Relaxed structures from a DFT study of interstitial B at the (111) twin boundary in MnP-type NiSi

They can include metastable forms and reference structures, such as a clean host or a free molecule. Learned potentials proposed many of the starting structures, and made any amorphous part.

A slab (BNi120Si120), relaxed in r2SCAN with the first 42 atoms held:
241
Lattice="10.3848 6.2326 0 -7.9396 6.2326 0 0 0 37.08" pbc="T T F"
Si -6.46 6.604 17.323
Si -0.352 6.603 17.323
Si 5.756 6.603 17.323
Ni -4.723 5.061 17.432
Ni 1.385 5.062 17.432
Ni 7.494 5.061 17.432
Si -2.501 4.282 17.643
Si 3.607 4.282 17.643
Si 1.776 10.515 17.643
Ni 2.162 2.571 17.686
Si -0.055 3.265 17.675
Ni 0.33 8.804 17.686
Ni 6.438 8.804 17.686
Si -1.886 9.498 17.675
Si 4.222 9.498 17.675
Si -4.05 7.264 17.844
Si 2.059 7.263 17.844
Si 8.167 7.263 17.844
Ni 0.085 1.333 18.978
Ni -0.811 5.036 18.977
Ni 5.298 5.035 18.977
Ni -1.746 7.565 18.978
Ni 4.362 7.565 18.978
Ni 3.466 11.268 18.977
Si -4.04 7.27 20.108
Si 2.068 7.269 20.108
Si 8.176 7.269 20.108
Ni 2.168 2.575 20.275
Si -0.048 3.268 20.272
Si -2.494 4.283 20.309
Si 3.614 4.283 20.309
Ni 0.337 8.808 20.275
Ni 6.445 8.808 20.275
Si -1.879 9.5 20.272
Si 4.229 9.5 20.272
Si 1.783 10.516 20.309
Ni -4.713 5.064 20.511
Ni 1.395 5.064 20.511
Ni 7.504 5.064 20.511
Si -6.449 6.605 20.629
Si -0.341 6.605 20.629
Si 5.767 6.605 20.629
B 3.392 2.727 6.348
Ni -1.032 1.011 6.464
Ni 3.353 7.244 6.513
Ni -3.024 7.661 6.455
Ni 4.226 4.578 6.663
Ni -1.758 4.956 6.815
Ni 2.531 11.17 6.84
Si 0.42 5.292 7.145
Si 6.447 5.125 7.16
Si -5.675 5.262 7.161
Si -1.849 2.838 7.417
Si 0.593 1.948 7.538
Ni 2.06 3.631 7.482
Si -1.09 8.149 7.5
Si 4.987 8.236 7.523
Si 2.501 9.058 7.454
Ni -3.966 3.728 7.572
Ni 0.324 9.876 7.627
Ni -5.126 7.473 7.734
Ni 7.084 7.357 7.801
Si -3.374 5.948 7.944
Ni 1.056 7.366 7.863
Si 4.5 2.904 8.029
Si 2.745 5.759 7.968
Si 8.784 5.825 8.01
Ni 5.004 6.171 8.693
Ni -7.148 6.25 8.771
Ni -1.036 6.204 8.811
Ni -0.145 3.724 8.901
Ni 4.155 9.977 8.93
Ni 6.138 3.741 9.188
Si 2.096 3.995 9.758
Si -4.008 4.053 9.763
Si 0.381 10.304 9.825
Ni -2.28 2.533 9.873
Ni 2.056 8.762 9.917
Si 6.719 6.955 10.038
Si -0.008 1.776 10.112
Ni 3.846 2.488 10.094
Si -5.495 6.969 10.094
Si 0.649 6.994 10.1
Si -1.8 7.917 10.148
Si 4.285 7.975 10.07
Ni -3.258 6.213 10.288
Ni 2.872 6.2 10.252
Ni 8.978 6.244 10.289
Si -1.532 4.662 10.473
Si 4.603 4.715 10.532
Si 2.784 10.937 10.481
Ni 0.717 4.994 11.249
Ni -5.38 4.99 11.275
Ni 6.859 5.005 11.308
Ni 1.687 2.497 11.53
Ni -0.146 8.748 11.516
Ni 5.963 8.717 11.487
Si -2.167 2.805 12.18
Si 2.123 9.053 12.205
Si 3.953 2.838 12.316
Ni -0.433 1.299 12.433
Ni -2.284 7.525 12.447
Ni 3.832 7.517 12.415
Si -3.675 5.756 12.603
Si 2.425 5.756 12.577
Si 8.565 5.774 12.604
Si -6.126 6.747 12.674
Si -0.035 6.748 12.653
Si 6.096 6.753 12.654
Ni -1.429 4.977 12.781
Ni 4.68 5.006 12.82
Ni 2.866 11.214 12.798
Si 0.278 3.46 13.014
Si -1.55 9.694 13.04
Si 4.57 9.672 13.006
Ni -3.558 3.752 13.725
Ni 0.716 10.002 13.723
Ni 2.526 3.773 13.761
Ni -4.411 7.497 14.018
Ni 1.693 7.508 13.972
Ni 7.811 7.517 13.985
Si -0.32 1.559 14.728
Si -2.152 7.795 14.738
Si 3.948 7.784 14.717
Ni -6.543 6.263 14.983
Ni -0.438 6.266 14.975
Ni 5.673 6.269 14.975
Si -1.847 4.518 15.078
Si 4.263 4.524 15.098
Si 2.429 10.751 15.084
Si -4.31 5.489 15.174
Si 1.793 5.518 15.175
Si 7.908 5.512 15.168
Ni 0.398 3.727 15.302
Ni 4.676 9.947 15.294
Ni -1.418 9.956 15.32
Si 2.107 2.202 15.488
Si 0.292 8.435 15.473
Si 6.392 8.435 15.477
Ni -1.716 2.548 16.217
Ni -3.549 8.781 16.226
Ni 2.561 8.778 16.215
Ni -2.576 6.266 16.49
Ni 3.537 6.271 16.498
Ni 9.644 6.267 16.495
Ni -2.56 6.27 21.451
Ni 3.548 6.27 21.451
Ni 9.656 6.27 21.451
Ni -1.707 2.551 21.734
Ni -3.538 8.784 21.734
Ni 2.57 8.784 21.734
Si 2.128 2.2 22.477
Si 0.296 8.432 22.477
Si 6.404 8.432 22.477
Ni 0.418 3.721 22.634
Ni -1.413 9.954 22.634
Ni 4.695 9.954 22.634
Si -4.299 5.506 22.773
Si 1.809 5.505 22.773
Si 7.917 5.506 22.773
Si -1.832 4.523 22.87
Si 4.276 4.523 22.87
Si 2.445 10.756 22.87
Ni -6.535 6.266 22.979
Ni -0.426 6.266 22.978
Ni 5.681 6.266 22.979
Si -0.311 1.56 23.217
Si -2.142 7.792 23.218
Si 3.966 7.793 23.217
Ni -4.397 7.505 23.961
Ni 1.711 7.505 23.961
Ni 7.819 7.505 23.961
Ni -3.55 3.761 24.211
Ni 2.558 3.762 24.211
Ni 0.726 9.994 24.21
Si 0.297 3.451 24.923
Si -1.534 9.684 24.923
Si 4.574 9.683 24.923
Ni -1.416 4.989 25.171
Ni 4.692 4.989 25.171
Ni 2.86 11.222 25.171
Si -3.661 5.759 25.341
Si 2.447 5.759 25.341
Si 8.555 5.759 25.341
Si -6.113 6.743 25.293
Si -0.005 6.743 25.293
Si 6.103 6.743 25.293
Ni -0.422 1.291 25.507
Ni -2.254 7.524 25.508
Ni 3.854 7.523 25.508
Si -2.145 2.816 25.723
Si 3.963 2.816 25.722
Si 2.132 9.049 25.722
Ni 1.708 2.498 26.434
Ni -0.124 8.731 26.434
Ni 5.985 8.731 26.434
Ni -5.367 4.978 26.662
Ni 0.741 4.978 26.662
Ni 6.849 4.978 26.663
Si -1.504 4.681 27.48
Si 4.604 4.681 27.48
Si 2.773 10.914 27.48
Ni -3.214 6.213 27.618
Ni 2.894 6.213 27.619
Ni 9.002 6.213 27.619
Si 0.032 1.73 27.831
Si -1.799 7.962 27.831
Si 4.309 7.963 27.831
Si -5.475 6.953 27.867
Si 0.633 6.953 27.867
Si 6.741 6.953 27.867
Ni -2.243 2.5 27.986
Ni 3.865 2.5 27.985
Ni 2.034 8.733 27.985
Si -3.955 4.055 28.172
Si 2.153 4.055 28.172
Si 0.321 10.288 28.172
Ni -0.108 3.716 28.952
Ni 6 3.716 28.952
Ni 4.169 9.949 28.952
Ni -7.187 6.204 29.25
Ni -1.079 6.204 29.25
Ni 5.029 6.204 29.25
Si -3.224 5.888 30.006
Si 2.884 5.888 30.006
Si 8.992 5.888 30.006
Ni -5.085 7.359 30.094
Ni 1.023 7.359 30.094
Ni 7.131 7.359 30.094
Si -1.766 2.76 30.347
Si 4.342 2.76 30.346
Ni -3.908 3.617 30.337
Ni 2.2 3.617 30.337
Si 2.511 8.993 30.346
Ni 0.369 9.849 30.337
Si 0.617 1.975 30.392
Si -1.214 8.207 30.392
Si 4.894 8.207 30.392
Si -5.508 5.211 30.598
Si 0.6 5.211 30.598
Si 6.708 5.211 30.598

A slab (BNi120Si120), relaxed in r2SCAN with the first 42 atoms held:
241
Lattice="10.3848 6.2326 0 -7.9396 6.2326 0 0 0 37.08" pbc="T T F"
Si -6.46 6.604 17.323
Si -0.352 6.603 17.323
Si 5.756 6.603 17.323
Ni -4.723 5.061 17.432
Ni 1.385 5.062 17.432
Ni 7.494 5.061 17.432
Si -2.501 4.282 17.643
Si 3.607 4.282 17.643
Si 1.776 10.515 17.643
Ni 2.162 2.571 17.686
Si -0.055 3.265 17.675
Ni 0.33 8.804 17.686
Ni 6.438 8.804 17.686
Si -1.886 9.498 17.675
Si 4.222 9.498 17.675
Si -4.05 7.264 17.844
Si 2.059 7.263 17.844
Si 8.167 7.263 17.844
Ni 0.085 1.333 18.978
Ni -0.811 5.036 18.977
Ni 5.298 5.035 18.977
Ni -1.746 7.565 18.978
Ni 4.362 7.565 18.978
Ni 3.466 11.268 18.977
Si -4.04 7.27 20.108
Si 2.068 7.269 20.108
Si 8.176 7.269 20.108
Ni 2.168 2.575 20.275
Si -0.048 3.268 20.272
Si -2.494 4.283 20.309
Si 3.614 4.283 20.309
Ni 0.337 8.808 20.275
Ni 6.445 8.808 20.275
Si -1.879 9.5 20.272
Si 4.229 9.5 20.272
Si 1.783 10.516 20.309
Ni -4.713 5.064 20.511
Ni 1.395 5.064 20.511
Ni 7.504 5.064 20.511
Si -6.449 6.605 20.629
Si -0.341 6.605 20.629
Si 5.767 6.605 20.629
Ni -0.959 0.997 6.497
Ni -2.79 7.23 6.498
Ni 3.318 7.23 6.498
Ni -1.7 4.897 6.86
Ni 4.408 4.897 6.86
Ni 2.577 11.13 6.86
Si -5.629 5.252 7.184
Si 0.479 5.252 7.184
Si 6.587 5.252 7.184
Si 0.718 1.93 7.528
Si -1.791 2.8 7.472
Si 4.317 2.8 7.473
Si -1.114 8.163 7.529
Si 4.994 8.164 7.529
Si 2.486 9.033 7.473
Ni -3.95 3.647 7.609
Ni 2.157 3.647 7.609
Ni 0.326 9.88 7.609
Ni -5.073 7.367 7.868
Ni 1.035 7.367 7.868
Ni 7.143 7.367 7.868
Si -3.355 5.815 8.052
Si 2.753 5.815 8.052
Si 8.861 5.815 8.052
Ni -7.151 6.215 8.806
Ni -1.043 6.215 8.806
Ni 5.065 6.215 8.805
Ni -0.139 3.71 8.914
Ni 5.969 3.71 8.914
Ni 4.138 9.943 8.914
Si -4.018 4.025 9.793
Si 2.09 4.025 9.793
Si 0.259 10.258 9.793
Ni -2.256 2.534 9.916
Ni 3.852 2.534 9.916
Ni 2.021 8.767 9.916
Si 0.003 1.756 10.109
Si -5.477 6.988 10.11
Si 0.631 6.988 10.11
Si 6.739 6.988 10.109
Si -1.829 7.988 10.109
Si 4.28 7.988 10.109
Ni -3.237 6.218 10.315
Ni 2.871 6.218 10.315
Ni 8.979 6.218 10.314
Si -1.514 4.671 10.48
Si 4.594 4.671 10.48
Si 2.763 10.903 10.481
Ni -5.391 4.994 11.281
Ni 0.717 4.994 11.281
Ni 6.825 4.994 11.281
Ni 1.692 2.499 11.529
Ni -0.14 8.732 11.529
Ni 5.968 8.732 11.529
Si -2.159 2.813 12.206
Si 3.949 2.813 12.207
Si 2.118 9.046 12.207
Ni -0.444 1.291 12.439
Ni -2.275 7.524 12.439
Ni 3.833 7.524 12.439
Si -3.675 5.758 12.604
Si 2.434 5.758 12.604
Si 8.542 5.758 12.604
Si -6.136 6.747 12.669
Si -0.028 6.746 12.669
Si 6.08 6.746 12.669
Ni -1.427 4.982 12.79
Ni 4.681 4.982 12.79
Ni 2.85 11.215 12.791
Si 0.282 3.451 13.023
Si -1.55 9.684 13.023
Si 4.558 9.684 13.023
Ni -3.56 3.757 13.736
Ni 2.549 3.758 13.736
Ni 0.717 9.99 13.736
Ni -4.41 7.506 13.99
Ni 1.698 7.506 13.989
Ni 7.807 7.506 13.989
Si -0.322 1.557 14.73
Si -2.154 7.789 14.73
Si 3.954 7.789 14.73
Ni -6.544 6.264 14.981
Ni -0.436 6.264 14.98
Ni 5.672 6.264 14.98
Si -1.845 4.518 15.085
Si 4.263 4.518 15.084
Si 2.432 10.751 15.085
Si -4.309 5.503 15.171
Si 1.799 5.503 15.171
Si 7.907 5.503 15.17
Ni 0.404 3.721 15.306
Ni -1.427 9.954 15.307
Ni 4.681 9.954 15.306
Si 2.116 2.2 15.479
Si 0.285 8.433 15.48
Si 6.393 8.433 15.48
Ni -1.717 2.547 16.219
Ni -3.548 8.78 16.219
Ni 2.56 8.78 16.219
Ni -2.574 6.266 16.495
Ni 3.535 6.266 16.494
Ni 9.643 6.266 16.494
Ni 9.658 6.27 21.45
Ni -2.56 6.269 21.454
Ni 3.547 6.271 21.453
Ni -1.71 2.553 21.734
Ni -3.537 8.783 21.733
Ni 2.57 8.78 21.738
Si 2.127 2.204 22.473
Si 0.298 8.428 22.478
Si 6.408 8.434 22.481
Ni 0.416 3.725 22.639
Ni 4.697 9.948 22.635
Ni -1.409 9.953 22.63
Si -4.299 5.503 22.773
Si 1.809 5.509 22.774
Si 7.921 5.506 22.772
Si -1.835 4.522 22.877
Si 4.277 4.525 22.864
Si 2.448 10.754 22.863
Ni -6.534 6.266 22.972
Ni -0.425 6.265 22.981
Ni 5.688 6.266 22.977
Si -0.311 1.564 23.21
Si -2.142 7.793 23.221
Si 3.965 7.783 23.224
Ni -4.396 7.508 23.952
Ni 1.709 7.499 23.971
Ni 7.822 7.508 23.963
Ni -3.55 3.765 24.229
Ni 2.554 3.769 24.206
Ni 0.737 9.991 24.208
Si 0.292 3.452 24.926
Si -1.525 9.697 24.915
Si 4.574 9.661 24.919
Ni -1.418 4.985 25.18
Ni 4.699 4.998 25.159
Ni 2.866 11.209 25.161
Si -3.645 5.774 25.348
Si 8.561 5.755 25.338
Si -6.115 6.741 25.273
Si -0.009 6.736 25.297
Si 6.112 6.743 25.295
Si 2.445 5.753 25.365
Ni -0.417 1.284 25.493
Ni -2.259 7.541 25.522
Ni 3.854 7.51 25.525
Si -2.14 2.806 25.747
Si 3.966 2.836 25.691
Si 2.141 9.043 25.732
Ni 1.706 2.501 26.432
Ni -0.106 8.741 26.413
Ni 5.996 8.722 26.439
Ni -5.35 4.961 26.626
Ni 0.734 4.973 26.686
Ni 6.852 4.989 26.662
Si -1.509 4.681 27.49
Si 4.608 4.711 27.472
Si 2.783 10.905 27.468
Ni 9.002 6.212 27.615
Ni -3.22 6.228 27.656
Ni 2.881 6.225 27.665
Si 0.02 1.715 27.813
Si -5.475 6.95 27.786
Si -1.785 8 27.822
Si 4.315 7.964 27.844
Ni 3.898 2.505 27.928
Si 0.629 6.977 27.853
Si 6.752 6.954 27.899
Ni -2.236 2.509 28.027
Ni 2.033 8.737 28.017
Si -3.972 4.043 28.163
Si 2.191 4.059 28.175
Si 0.325 10.299 28.169
Ni -0.062 3.703 28.901
Ni 6.009 3.768 28.944
Ni 4.168 9.947 28.966
Ni -7.153 6.166 29.227
Ni -1.076 6.241 29.209
Ni 5.043 6.217 29.287
Si -3.154 5.781 30.015
Si 2.853 5.878 30.039
Si 9.018 5.926 30.008
Ni -4.952 7.332 29.963
Ni 1.008 7.349 30.125
Ni 7.195 7.404 30.134
Si 4.351 2.827 30.29
Ni -3.966 3.613 30.336
Ni 0.384 9.87 30.333
Si 0.838 1.798 30.359
Ni 2.175 3.615 30.358
Si -1.21 8.248 30.368
Si 4.88 8.2 30.419
Si 2.504 8.985 30.38
Si -1.84 2.97 30.459
Si -5.488 5.239 30.597
Si 6.741 5.244 30.618
Si 0.475 5.251 30.644
B 0.002 3.405 31.081
